Relaxed surfaces of NaMnVO4 (Pnma)

Miller indices refer to the conventional cell with roughly a = 9.6 Å, b = 6.9 Å, c = 5.3 Å. A slab's termination, or an adsorbate's site, needn't be the most stable one. Unless it was free, the lattice is the bulk crystal's, which may come from another functional.

A (101) slab with O2H added as an adsorbate (HMn16Na16O66V16, net moment 1 μB), relaxed in r2SCAN+U with the first 32 atoms held:
115
Lattice="6.8561 0 0 0 21.8317 0 0 0 25.6331" pbc="T T F"
O 4.443 3.145 6.441
O 5.826 14.064 6.437
O 6.735 8.067 6.805
O 3.543 18.983 6.807
Na 1.965 7.589 7.057
Na 1.457 18.504 7.058
O 4.086 7.503 7.427
O 6.192 18.419 7.428
Na 1.749 2.499 7.605
Na 1.677 13.415 7.605
V 4.991 2.83 7.931
V 5.546 8.218 7.928
V 5.286 13.746 7.929
V 4.731 19.134 7.929
O 6.387 1.788 8.008
O 3.891 12.704 8.01
O 5.427 9.907 8.468
O 4.851 20.823 8.469
O 3.706 2.003 8.775
O 5.292 4.363 8.835
O 6.574 12.919 8.768
O 4.986 15.278 8.836
Mn 4.062 6.011 9.158
Mn 6.217 16.927 9.159
Mn 6.37 0.156 9.324
O 5.888 7.139 9.299
Mn 3.908 11.072 9.324
O 4.39 18.055 9.3
Mn 3.357 0.137 9.47
Mn 0.065 11.053 9.466
Mn 0.215 5.455 9.551
Mn 3.207 16.371 9.552
O 2.063 6.74 9.475
O 1.969 14.729 9.52
O 1.338 17.668 9.462
O 1.405 3.772 9.634
O 2.014 11.835 10.03
O 1.425 0.941 10.143
O 2.634 20.156 10.066
O 3.393 9.136 10.217
O 0.752 9.218 10.194
O 6.824 20.069 10.224
V 2.039 8.181 10.512
V 1.354 19.135 10.461
V 2.059 13.481 10.697
V 1.394 2.556 10.837
O 4.87 0.516 10.923
Na 4.707 3.083 10.914
O 5.376 11.39 10.938
Na 5.663 14.004 10.86
Na 5.502 8.649 11.018
Na 4.672 19.528 11.018
O 4.248 5.581 11.254
O 6.021 16.493 11.287
O 3.516 13.626 11.537
O 0.114 5.675 11.577
O 3.337 16.551 11.624
O 6.835 2.627 11.748
O 0.814 13.672 11.852
O 2.692 2.81 11.972
Na 2.116 10.633 12.128
Na 2.229 5.355 12.25
O 2.023 7.836 12.234
Na 1.184 16.193 12.248
O 1.457 18.799 12.158
Na 1.375 21.636 12.319
V 5.502 5.787 12.402
V 4.796 16.696 12.462
V 4.771 0.162 12.626
V 5.449 11.078 12.658
O 3.496 20.931 12.835
O 6.828 10.137 12.901
O 4.181 10.036 13.028
O 6.127 21.101 13.031
O 5.391 7.422 13.072
O 4.835 18.35 13.114
O 5.423 4.491 13.504
Mn 3.629 13.821 13.606
O 4.881 15.454 13.645
Mn 6.761 19.163 13.618
O 4.593 1.598 13.672
O 5.48 12.525 13.672
Mn 6.749 2.842 13.848
Mn 0.447 8.237 13.76
Mn 3.503 8.22 13.786
O 2.443 12.131 13.846
Mn 2.921 19.062 13.851
Mn 3.046 2.716 13.976
Mn 0.61 13.263 13.988
O 1.407 1.368 14.164
O 1.713 4.063 14.239
O 1.853 14.889 14.309
O 0.309 17.261 14.25
O 1.383 20.243 14.57
O 1.956 9.378 14.678
O 3.216 6.472 14.792
O 0.42 6.542 14.936
V 2.092 11.065 15.22
V 1.519 16.43 15.182
O 2.941 17.438 15.173
V 1.809 5.586 15.3
V 1.328 0.01 15.395
Na 5.17 5.567 15.54
Na 5.25 16.756 15.59
O 3.863 3.311 15.654
O 0.634 11.789 15.718
O 5.31 3.056 15.827
Na 4.698 0.702 16.041
Na 5.375 11.691 16.123
O 6.787 0.177 16.253
O 3.285 11.207 16.34
O 2.647 0.135 16.361
O 0.822 16.143 16.624
H 5.383 3.032 16.793
O 1.836 5.215 16.861

A (101) slab with O2H added as an adsorbate (HMn16Na16O66V16, net moment 1 μB), relaxed in r2SCAN+U with the first 32 atoms held:
115
Lattice="6.8561 0 0 0 21.8317 0 0 0 25.6331" pbc="T T F"
O 4.443 3.145 6.441
O 5.826 14.064 6.437
O 6.735 8.067 6.805
O 3.543 18.983 6.807
Na 1.965 7.589 7.057
Na 1.457 18.504 7.058
O 4.086 7.503 7.427
O 6.192 18.419 7.428
Na 1.749 2.499 7.605
Na 1.677 13.415 7.605
V 4.991 2.83 7.931
V 5.546 8.218 7.928
V 5.286 13.746 7.929
V 4.731 19.134 7.929
O 6.387 1.788 8.008
O 3.891 12.704 8.01
O 5.427 9.907 8.468
O 4.851 20.823 8.469
O 3.706 2.003 8.775
O 5.292 4.363 8.835
O 6.574 12.919 8.768
O 4.986 15.278 8.836
Mn 4.062 6.011 9.158
Mn 6.217 16.927 9.159
Mn 6.37 0.156 9.324
O 5.888 7.139 9.299
Mn 3.908 11.072 9.324
O 4.39 18.055 9.3
Mn 3.357 0.137 9.47
Mn 0.065 11.053 9.466
Mn 0.215 5.455 9.551
Mn 3.207 16.371 9.552
O 2.071 6.783 9.465
O 2.031 14.689 9.51
O 1.356 17.626 9.495
O 1.455 3.843 9.568
O 2.014 11.829 10.03
O 1.41 0.936 10.091
O 2.65 20.14 10.103
O 0.751 9.25 10.192
O 3.408 9.185 10.22
O 6.846 20.009 10.176
V 2.052 8.216 10.494
V 1.375 19.116 10.484
V 2.072 13.466 10.698
V 1.413 2.582 10.754
O 4.883 0.439 10.871
Na 5.622 14.039 10.853
Na 4.716 2.982 10.956
Na 5.523 8.646 10.973
O 5.418 11.358 11.028
Na 4.709 19.545 11.025
O 4.218 5.621 11.266
O 6.012 16.473 11.303
O 0.048 5.775 11.628
O 3.501 13.54 11.603
O 3.335 16.485 11.62
O 0.011 2.737 11.676
O 0.78 13.687 11.803
O 2.672 2.782 11.877
Na 2.197 5.247 12.194
O 2.042 7.881 12.201
Na 2.125 10.646 12.152
O 1.461 18.791 12.199
Na 1.186 16.309 12.255
V 5.427 5.837 12.444
Na 1.464 21.742 12.354
V 4.78 16.667 12.472
V 4.872 0.137 12.597
V 5.49 11.043 12.732
O 6.234 21.02 12.893
O 6.855 10.105 12.987
O 3.534 20.979 12.961
O 5.308 7.557 13.07
O 4.177 10.004 13.101
O 4.81 18.307 13.122
O 4.874 1.636 13.418
O 5.351 4.578 13.552
Mn 6.753 19.178 13.633
Mn 3.622 8.25 13.73
Mn 3.586 13.804 13.666
O 4.876 15.408 13.658
Mn 6.741 2.892 13.778
Mn 0.491 8.177 13.764
O 5.552 12.477 13.761
Mn 0.588 13.384 13.843
Mn 2.902 19.171 13.876
O 2.28 12.142 13.99
Mn 3.097 2.572 14.113
O 1.67 4.18 14.242
O 1.371 1.34 14.253
O 1.836 14.928 14.278
O 0.257 17.281 14.332
O 3.22 6.572 14.409
O 2.184 9.19 14.576
O 1.3 20.262 14.709
O 0.437 6.626 15.057
V 1.864 5.67 15.174
V 1.515 16.464 15.201
O 2.916 17.49 15.157
V 2.201 10.883 15.273
V 1.113 0.045 15.471
Na 5.161 16.83 15.538
O 5.796 2.841 15.753
Na 4.842 5.101 15.836
O 4.311 2.823 15.859
H 6.073 1.892 15.971
O 6.438 0.33 16.137
O 0.781 11.153 16.065
O 3.481 11.07 16.28
Na 5.554 11.602 16.281
O 2.281 0.188 16.612
O 2.345 5.342 16.681
O 0.924 16.127 16.675
Na 4.348 0.766 16.945

A (101) slab with OH added as an adsorbate (HMn16Na16O65V16, net moment 1 μB), relaxed in r2SCAN+U with the first 32 atoms held:
114
Lattice="6.8561 0 0 0 21.8317 0 0 0 25.6331" pbc="T T F"
O 4.443 3.145 6.441
O 5.826 14.064 6.437
O 6.735 8.067 6.805
O 3.543 18.983 6.807
Na 1.965 7.589 7.057
Na 1.457 18.504 7.058
O 4.086 7.503 7.427
O 6.192 18.419 7.428
Na 1.749 2.499 7.605
Na 1.677 13.415 7.605
V 4.991 2.83 7.931
V 5.546 8.218 7.928
V 5.286 13.746 7.929
V 4.731 19.134 7.929
O 6.387 1.788 8.008
O 3.891 12.704 8.01
O 5.427 9.907 8.468
O 4.851 20.823 8.469
O 3.706 2.003 8.775
O 5.292 4.363 8.835
O 6.574 12.919 8.768
O 4.986 15.278 8.836
Mn 4.062 6.011 9.158
Mn 6.217 16.927 9.159
Mn 6.37 0.156 9.324
O 5.888 7.139 9.299
Mn 3.908 11.072 9.324
O 4.39 18.055 9.3
Mn 3.357 0.137 9.47
Mn 0.065 11.053 9.466
Mn 0.215 5.455 9.551
Mn 3.207 16.371 9.552
O 1.456 3.812 9.499
O 1.97 14.731 9.517
O 1.356 17.665 9.469
O 2.098 6.746 9.584
O 1.413 0.925 10.024
O 2.015 11.841 10.033
O 0.758 9.213 10.093
O 2.67 20.149 10.149
O 0.021 20.058 10.223
O 3.382 9.14 10.355
V 1.388 19.112 10.491
V 2.001 8.204 10.584
V 1.385 2.57 10.687
V 2.055 13.491 10.702
O 4.897 0.483 10.94
Na 4.658 3.063 10.862
O 5.353 11.419 10.897
Na 5.657 14.016 10.865
Na 5.549 8.656 11.011
Na 4.749 19.56 11.023
O 4.364 5.614 11.312
O 6.027 16.505 11.287
O 6.794 2.698 11.546
O 3.506 13.634 11.549
O 0.202 5.548 11.597
O 3.325 16.558 11.618
O 2.641 2.761 11.832
O 0.813 13.691 11.857
Na 2.178 10.672 12.114
Na 1.352 21.555 12.128
O 1.462 18.795 12.207
Na 2.346 5.247 12.254
O 1.799 7.973 12.331
Na 1.177 16.193 12.299
V 5.632 5.786 12.452
V 4.788 16.708 12.45
V 5.474 11.127 12.616
V 4.854 0.169 12.659
O 0.033 10.257 12.831
O 3.482 21.061 12.937
O 5.724 7.47 13.033
O 4.233 10.056 13.043
O 6.134 20.964 12.997
O 4.847 18.357 13.101
Mn 6.742 2.917 13.616
O 5.485 12.565 13.619
Mn 3.636 13.826 13.626
O 4.885 15.471 13.634
O 4.852 1.623 13.672
O 5.568 4.588 13.674
Mn 3.564 8.272 13.74
Mn 6.802 19.139 13.687
Mn 2.968 19.122 13.831
O 1.036 1.223 13.859
Mn 0.429 8.336 13.896
O 2.431 12.137 13.858
Mn 2.881 2.322 13.986
Mn 0.594 13.293 14.011
O 3.344 6.353 14.191
O 1.729 3.988 14.314
O 1.864 14.911 14.321
O 0.288 17.276 14.394
O 1.907 9.327 14.656
O 1.45 20.28 14.685
O 2.985 17.483 15.131
V 1.366 0.139 15.229
V 2.133 5.529 15.158
O 0.744 6.543 15.17
V 2.054 11.064 15.208
V 1.583 16.452 15.227
O 6.069 8.784 15.307
Na 5.276 6.047 15.539
Na 5.197 16.736 15.575
O 2.841 0.824 15.725
O 0.622 11.799 15.724
Na 5.432 10.943 15.908
Na 4.955 0.825 16.142
H 6.544 8.417 16.065
O 3.254 11.154 16.311
O 0.184 0.314 16.355
O 2.842 5.269 16.602
O 1.059 16.148 16.725

A (101) slab with OH added as an adsorbate (HMn16Na16O65V16, net moment 1 μB), relaxed in r2SCAN+U with the first 32 atoms held:
114
Lattice="6.8561 0 0 0 21.8317 0 0 0 25.6331" pbc="T T F"
O 4.443 3.145 6.441
O 5.826 14.064 6.437
O 6.735 8.067 6.805
O 3.543 18.983 6.807
Na 1.965 7.589 7.057
Na 1.457 18.504 7.058
O 4.086 7.503 7.427
O 6.192 18.419 7.428
Na 1.749 2.499 7.605
Na 1.677 13.415 7.605
V 4.991 2.83 7.931
V 5.546 8.218 7.928
V 5.286 13.746 7.929
V 4.731 19.134 7.929
O 6.387 1.788 8.008
O 3.891 12.704 8.01
O 5.427 9.907 8.468
O 4.851 20.823 8.469
O 3.706 2.003 8.775
O 5.292 4.363 8.835
O 6.574 12.919 8.768
O 4.986 15.278 8.836
Mn 4.062 6.011 9.158
Mn 6.217 16.927 9.159
Mn 6.37 0.156 9.324
O 5.888 7.139 9.299
Mn 3.908 11.072 9.324
O 4.39 18.055 9.3
Mn 3.357 0.137 9.47
Mn 0.065 11.053 9.466
Mn 0.215 5.455 9.551
Mn 3.207 16.371 9.552
O 1.46 3.815 9.502
O 1.971 14.729 9.518
O 1.357 17.663 9.468
O 2.096 6.747 9.583
O 1.413 0.924 10.02
O 2.017 11.841 10.032
O 0.762 9.215 10.092
O 0.022 20.055 10.22
O 2.671 20.149 10.151
O 3.386 9.137 10.359
V 1.389 19.11 10.49
V 2.002 8.203 10.584
V 1.389 2.568 10.685
V 2.055 13.49 10.702
O 4.9 0.485 10.94
Na 4.664 3.062 10.864
O 5.353 11.418 10.897
Na 5.657 14.019 10.863
Na 5.555 8.653 11.016
Na 4.751 19.559 11.023
O 4.362 5.624 11.314
O 6.029 16.502 11.287
O 6.802 2.702 11.548
O 0.194 5.557 11.598
O 3.506 13.631 11.55
O 3.328 16.554 11.619
O 2.647 2.752 11.828
O 0.811 13.687 11.856
Na 2.183 10.678 12.11
Na 1.355 21.553 12.125
Na 2.34 5.237 12.241
O 1.461 18.79 12.206
O 1.795 7.974 12.331
Na 1.179 16.198 12.299
V 5.625 5.788 12.458
V 4.79 16.705 12.45
V 5.475 11.129 12.616
V 4.858 0.166 12.658
O 0.036 10.268 12.83
O 3.486 21.058 12.934
O 5.727 7.476 13.049
O 4.237 10.055 13.05
O 6.138 20.96 12.989
O 4.848 18.353 13.101
Mn 6.746 2.914 13.618
O 5.485 12.567 13.622
Mn 3.633 13.828 13.627
O 4.887 15.466 13.633
O 4.859 1.619 13.672
O 5.564 4.582 13.667
Mn 3.553 8.266 13.719
Mn 6.804 19.138 13.687
Mn 2.969 19.122 13.828
O 1.039 1.218 13.857
Mn 0.427 8.333 13.906
O 2.429 12.136 13.86
Mn 2.887 2.312 13.983
Mn 0.593 13.296 14.008
O 3.358 6.343 14.163
O 1.738 3.977 14.304
O 1.862 14.91 14.32
O 0.286 17.275 14.398
O 1.907 9.32 14.654
O 1.45 20.276 14.683
V 2.151 5.521 15.139
O 2.985 17.482 15.127
V 1.367 0.134 15.228
O 0.764 6.533 15.15
V 2.051 11.06 15.206
V 1.583 16.452 15.228
O 6.074 8.773 15.336
Na 5.291 6.085 15.542
Na 5.191 16.742 15.573
O 2.845 0.812 15.723
O 0.621 11.792 15.725
Na 5.418 10.956 15.862
H 6.592 8.507 16.106
Na 4.957 0.831 16.157
O 3.25 11.151 16.311
O 0.185 0.309 16.353
O 2.865 5.275 16.582
O 1.065 16.149 16.728

A (101) slab with O added as an adsorbate (Mn16Na16O65V16), relaxed in r2SCAN+U with the first 32 atoms held:
113
Lattice="6.8561 0 0 0 21.8317 0 0 0 25.6331" pbc="T T F"
O 4.443 3.145 6.441
O 5.826 14.064 6.437
O 6.735 8.067 6.805
O 3.543 18.983 6.807
Na 1.965 7.589 7.057
Na 1.457 18.504 7.058
O 4.086 7.503 7.427
O 6.192 18.419 7.428
Na 1.749 2.499 7.605
Na 1.677 13.415 7.605
V 4.991 2.83 7.931
V 5.546 8.218 7.928
V 5.286 13.746 7.929
V 4.731 19.134 7.929
O 6.387 1.788 8.008
O 3.891 12.704 8.01
O 5.427 9.907 8.468
O 4.851 20.823 8.469
O 3.706 2.003 8.775
O 5.292 4.363 8.835
O 6.574 12.919 8.768
O 4.986 15.278 8.836
Mn 4.062 6.011 9.158
Mn 6.217 16.927 9.159
Mn 6.37 0.156 9.324
O 5.888 7.139 9.299
Mn 3.908 11.072 9.324
O 4.39 18.055 9.3
Mn 3.357 0.137 9.47
Mn 0.065 11.053 9.466
Mn 0.215 5.455 9.551
Mn 3.207 16.371 9.552
O 1.417 3.796 9.539
O 2.071 6.755 9.478
O 2.005 14.698 9.516
O 1.31 17.661 9.518
O 2.657 20.134 9.944
O 1.366 0.932 10.089
O 0.773 9.237 10.12
O 2.029 11.849 10.075
O 3.423 9.146 10.244
O 0.02 20.117 10.306
V 2.048 8.206 10.496
V 1.41 19.151 10.48
V 1.263 2.574 10.74
V 2.147 13.496 10.725
Na 5.814 14.026 10.814
Na 4.48 3.118 10.865
O 5.429 11.37 10.95
O 4.805 0.425 11.011
Na 5.561 8.64 11.008
Na 4.752 19.556 10.996
O 4.214 5.602 11.28
O 6.022 16.321 11.347
O 6.628 2.73 11.528
O 3.655 13.589 11.501
O 0.066 5.653 11.628
O 3.286 16.488 11.556
O 2.474 2.801 11.921
O 0.949 13.711 11.926
O 1.953 7.896 12.214
Na 2.099 10.701 12.195
O 1.663 18.927 12.17
Na 0.936 21.455 12.178
Na 2.213 5.265 12.326
V 5.452 5.814 12.443
Na 1.219 16.411 12.402
V 4.725 16.648 12.428
V 4.549 0.186 12.707
V 5.499 11.064 12.659
O 6.835 10.079 12.912
O 4.867 18.295 12.908
O 3.119 21.112 12.925
O 4.174 10.104 13.043
O 5.398 7.46 13.094
O 5.759 20.941 13.215
Mn 3.875 13.719 13.537
O 4.524 1.652 13.626
Mn 6.461 2.934 13.607
O 5.314 4.597 13.645
Mn 3.471 8.245 13.68
O 5.586 12.517 13.682
O 0.714 1.241 13.833
Mn 0.472 8.212 13.843
O 4.628 15.549 13.773
Mn 2.823 19.335 13.77
O 2.471 12.331 13.973
Mn 0.626 13.403 14.044
Mn 2.567 2.313 14.07
O 1.436 4.015 14.372
O 3.057 6.385 14.399
O 2.297 17.623 14.371
Mn 5.988 19.448 14.435
O 0.803 15.33 14.581
O 0.958 20.263 14.629
O 2.003 9.462 14.653
O 4.165 19.576 15.056
V 0.898 0.132 15.208
V 1.769 5.56 15.247
O 0.381 6.618 15.165
V 2.135 11.122 15.273
V 1.074 16.854 15.362
O 6.459 17.885 15.366
Na 5.015 5.852 15.58
Na 4.204 17.186 15.642
O 2.369 0.729 15.799
O 0.673 11.764 15.816
O 6.479 0.261 16.235
Na 5.415 11.683 16.195
Na 4.28 21.545 16.295
O 3.321 11.21 16.405
O 2.312 5.265 16.741
O 1.742 16.648 16.819

A (101) slab with O added as an adsorbate (Mn16Na16O65V16), relaxed in r2SCAN+U with the first 32 atoms held:
113
Lattice="6.8561 0 0 0 21.8317 0 0 0 25.6331" pbc="T T F"
O 4.443 3.145 6.441
O 5.826 14.064 6.437
O 6.735 8.067 6.805
O 3.543 18.983 6.807
Na 1.965 7.589 7.057
Na 1.457 18.504 7.058
O 4.086 7.503 7.427
O 6.192 18.419 7.428
Na 1.749 2.499 7.605
Na 1.677 13.415 7.605
V 4.991 2.83 7.931
V 5.546 8.218 7.928
V 5.286 13.746 7.929
V 4.731 19.134 7.929
O 6.387 1.788 8.008
O 3.891 12.704 8.01
O 5.427 9.907 8.468
O 4.851 20.823 8.469
O 3.706 2.003 8.775
O 5.292 4.363 8.835
O 6.574 12.919 8.768
O 4.986 15.278 8.836
Mn 4.062 6.011 9.158
Mn 6.217 16.927 9.159
Mn 6.37 0.156 9.324
O 5.888 7.139 9.299
Mn 3.908 11.072 9.324
O 4.39 18.055 9.3
Mn 3.357 0.137 9.47
Mn 0.065 11.053 9.466
Mn 0.215 5.455 9.551
Mn 3.207 16.371 9.552
O 1.429 3.805 9.518
O 2.099 6.752 9.519
O 1.987 14.715 9.511
O 1.36 17.693 9.492
O 1.438 0.936 10.03
O 0.004 20.084 10.007
O 2.026 11.853 10.068
O 0.772 9.222 10.181
O 3.423 9.163 10.246
O 2.643 20.206 10.37
V 2.066 8.208 10.531
V 1.305 19.152 10.501
V 1.448 2.562 10.703
V 2.11 13.506 10.719
Na 5.739 13.995 10.838
Na 4.792 3.083 10.883
O 5.415 11.404 10.946
O 4.922 0.44 10.994
Na 5.542 8.649 11.038
Na 4.756 19.6 10.96
O 6.001 16.352 11.214
O 4.324 5.561 11.333
O 3.586 13.639 11.53
O 0.152 5.637 11.606
O 3.271 16.519 11.602
O 0.06 2.662 11.663
O 2.764 2.778 11.78
O 0.888 13.727 11.898
Na 2.283 5.366 12.239
Na 2.195 10.709 12.175
O 1.005 18.834 12.164
O 2.054 7.877 12.254
Na 1.136 16.314 12.276
Na 1.705 21.504 12.294
V 4.777 16.695 12.361
V 5.573 5.778 12.482
V 5.07 0.194 12.71
V 5.529 11.133 12.668
O 4.924 18.349 12.821
O 0.049 10.191 12.909
O 6.442 21.086 13.005
O 5.507 7.439 13.103
O 4.263 10.092 13.07
O 3.801 20.992 13.161
O 5.009 1.687 13.623
Mn 3.729 13.932 13.592
Mn 0.06 2.877 13.731
O 5.533 4.529 13.671
O 5.578 12.597 13.661
O 4.914 15.59 13.689
Mn 6.706 19.219 13.731
Mn 3.123 2.591 13.831
Mn 0.537 8.294 13.804
Mn 3.57 8.275 13.761
O 2.544 12.26 13.893
Mn 0.714 13.393 14.015
O 1.549 1.29 14.157
O 1.779 4.118 14.215
O 1.937 15.104 14.344
O 0.405 17.452 14.336
Mn 3.574 19.479 14.439
O 1.743 20.152 14.536
O 3.341 6.479 14.656
O 2.045 9.479 14.679
O 5.386 19.469 15.046
O 0.573 6.643 15.055
V 2.174 11.162 15.242
V 1.705 16.671 15.184
O 3.114 17.766 15.151
V 1.954 5.604 15.251
V 1.774 21.778 15.358
Na 5.334 17.1 15.54
Na 5.333 5.884 15.589
O 0.711 11.89 15.728
O 3.286 0.016 16.036
Na 5.434 11.768 16.053
O 3.351 11.286 16.38
O 0.595 0.04 16.487
Na 5.366 21.245 16.525
O 1.17 16.4 16.678
O 2.2 5.171 16.781

A (101) slab with O2H added as an adsorbate (HMn16Na16O66V16, net moment 1 μB), relaxed in r2SCAN+U with the first 32 atoms held:
115
Lattice="6.8561 0 0 0 21.8317 0 0 0 25.6331" pbc="T T F"
O 4.443 3.145 6.441
O 5.826 14.064 6.437
O 6.735 8.067 6.805
O 3.543 18.983 6.807
Na 1.965 7.589 7.057
Na 1.457 18.504 7.058
O 4.086 7.503 7.427
O 6.192 18.419 7.428
Na 1.749 2.499 7.605
Na 1.677 13.415 7.605
V 4.991 2.83 7.931
V 5.546 8.218 7.928
V 5.286 13.746 7.929
V 4.731 19.134 7.929
O 6.387 1.788 8.008
O 3.891 12.704 8.01
O 5.427 9.907 8.468
O 4.851 20.823 8.469
O 3.706 2.003 8.775
O 5.292 4.363 8.835
O 6.574 12.919 8.768
O 4.986 15.278 8.836
Mn 4.062 6.011 9.158
Mn 6.217 16.927 9.159
Mn 6.37 0.156 9.324
O 5.888 7.139 9.299
Mn 3.908 11.072 9.324
O 4.39 18.055 9.3
Mn 3.357 0.137 9.47
Mn 0.065 11.053 9.466
Mn 0.215 5.455 9.551
Mn 3.207 16.371 9.552
O 1.449 3.813 9.52
O 2.068 6.749 9.469
O 1.969 14.727 9.504
O 1.326 17.661 9.57
O 1.406 0.921 10.032
O 2.01 11.844 10.03
O 0.754 9.236 10.142
O 2.665 20.125 10.084
O 3.403 9.143 10.22
O 0.041 20.055 10.337
V 2.034 8.198 10.488
V 1.42 19.118 10.569
V 1.364 2.571 10.703
V 2.043 13.486 10.694
O 4.921 0.49 10.902
Na 4.619 3.092 10.878
O 5.385 11.402 10.941
Na 5.629 13.974 10.86
Na 5.533 8.644 11.023
Na 4.737 19.586 11
O 4.256 5.586 11.289
O 5.913 16.519 11.314
O 6.77 2.708 11.553
O 0.1 5.64 11.619
O 3.491 13.616 11.552
O 3.212 16.455 11.6
O 0.789 13.679 11.841
O 2.601 2.767 11.861
Na 2.071 10.635 12.129
Na 1.23 21.603 12.114
O 1.958 7.885 12.203
Na 2.248 5.265 12.293
Na 1.071 16.143 12.263
O 1.616 18.884 12.318
V 4.642 16.699 12.448
V 5.495 5.79 12.452
V 4.798 0.208 12.624
V 5.428 11.086 12.66
O 3.376 21.171 12.826
O 6.798 10.145 12.939
O 4.147 10.049 12.992
O 4.534 18.393 13.005
O 6.042 20.96 13.03
O 5.439 7.441 13.103
O 4.78 1.67 13.58
Mn 6.637 2.9 13.635
O 5.404 4.555 13.638
Mn 3.549 13.829 13.623
Mn 3.48 8.221 13.678
O 5.43 12.541 13.675
O 4.702 15.522 13.687
Mn 6.716 19.187 13.731
Mn 0.46 8.2 13.835
Mn 2.978 19.269 13.843
O 0.985 1.212 13.882
O 2.393 12.138 13.863
Mn 2.824 2.351 14.025
Mn 0.548 13.229 13.992
O 0.104 17.274 14.177
O 1.564 3.978 14.335
O 1.695 14.904 14.335
O 3.132 6.349 14.359
O 1.509 20.227 14.642
O 1.981 9.36 14.684
O 0.45 6.558 15.139
V 1.34 0.121 15.224
V 1.854 5.528 15.22
V 2.068 11.049 15.231
V 1.247 16.416 15.197
O 4.292 19.563 15.231
O 2.63 17.43 15.367
Na 5.071 5.816 15.578
Na 5.034 16.955 15.609
O 0.592 11.73 15.73
O 2.784 0.826 15.75
Na 5.336 11.742 16.166
O 0.117 0.185 16.31
Na 4.731 21.648 16.323
O 3.252 11.224 16.356
H 3.126 18.697 16.429
O 0.414 16.119 16.569
O 3.709 19.495 16.554
O 2.42 5.242 16.709

A (101) slab with O2H added as an adsorbate (HMn16Na16O66V16, net moment 1 μB), relaxed in r2SCAN+U with the first 32 atoms held:
115
Lattice="6.8561 0 0 0 21.8317 0 0 0 25.6331" pbc="T T F"
O 4.443 3.145 6.441
O 5.826 14.064 6.437
O 6.735 8.067 6.805
O 3.543 18.983 6.807
Na 1.965 7.589 7.057
Na 1.457 18.504 7.058
O 4.086 7.503 7.427
O 6.192 18.419 7.428
Na 1.749 2.499 7.605
Na 1.677 13.415 7.605
V 4.991 2.83 7.931
V 5.546 8.218 7.928
V 5.286 13.746 7.929
V 4.731 19.134 7.929
O 6.387 1.788 8.008
O 3.891 12.704 8.01
O 5.427 9.907 8.468
O 4.851 20.823 8.469
O 3.706 2.003 8.775
O 5.292 4.363 8.835
O 6.574 12.919 8.768
O 4.986 15.278 8.836
Mn 4.062 6.011 9.158
Mn 6.217 16.927 9.159
Mn 6.37 0.156 9.324
O 5.888 7.139 9.299
Mn 3.908 11.072 9.324
O 4.39 18.055 9.3
Mn 3.357 0.137 9.47
Mn 0.065 11.053 9.466
Mn 0.215 5.455 9.551
Mn 3.207 16.371 9.552
O 1.459 3.811 9.531
O 2.073 6.747 9.473
O 1.975 14.725 9.529
O 1.356 17.648 9.455
O 1.411 0.927 10.052
O 0.764 9.232 10.135
O 2.028 11.846 10.053
O 6.839 20.045 10.064
O 3.414 9.142 10.229
O 2.641 20.163 10.19
V 1.329 19.124 10.44
V 2.043 8.197 10.49
V 1.373 2.57 10.716
V 2.08 13.49 10.715
Na 4.627 3.071 10.87
O 5.402 11.398 10.947
Na 5.689 14 10.853
O 4.943 0.458 10.958
Na 5.546 8.637 11.028
Na 4.71 19.519 11.042
O 4.265 5.588 11.292
O 6.012 16.464 11.281
O 3.541 13.651 11.548
O 6.773 2.726 11.552
O 0.106 5.64 11.621
O 3.325 16.586 11.635
O 2.622 2.763 11.873
O 0.836 13.687 11.873
Na 2.115 10.636 12.136
O 1.214 18.844 12.145
Na 1.466 21.487 12.136
O 1.972 7.881 12.207
Na 1.185 16.229 12.232
Na 2.255 5.268 12.284
V 5.502 5.778 12.457
V 4.797 16.694 12.462
V 4.942 0.106 12.664
V 5.473 11.08 12.663
O 6.84 10.13 12.923
O 3.58 21.019 12.895
O 4.192 10.044 13.013
O 6.245 20.834 12.972
O 5.454 7.425 13.119
O 4.913 18.328 13.126
Mn 6.664 2.891 13.618
O 5.407 4.527 13.633
Mn 3.671 13.837 13.615
O 4.849 1.557 13.653
Mn 3.498 8.22 13.681
O 5.506 12.528 13.684
O 4.91 15.482 13.671
Mn 6.85 19.146 13.654
O 0.996 1.191 13.84
Mn 0.485 8.199 13.832
O 2.472 12.154 13.86
Mn 2.859 2.346 13.992
Mn 0.636 13.272 13.993
O 0.44 17.418 14.2
O 1.586 3.972 14.322
O 1.859 14.937 14.316
Mn 3.33 19.23 14.277
O 3.151 6.345 14.362
O 1.606 20.302 14.631
O 2.005 9.375 14.679
O 0.473 6.551 15.134
V 1.38 0.127 15.195
V 1.874 5.517 15.215
V 2.127 11.066 15.222
V 1.582 16.474 15.185
O 3.018 17.397 15.309
Na 5.108 5.837 15.553
O 5.991 19.452 15.559
O 4.669 20.06 15.595
O 2.77 0.934 15.738
O 0.666 11.78 15.724
Na 5.374 16.992 15.666
H 6.532 20.19 15.957
Na 5.4 11.71 16.102
Na 4.822 0.393 16.248
O 0.148 0.048 16.308
O 3.315 11.212 16.347
O 0.788 16.218 16.582
O 2.429 5.22 16.707
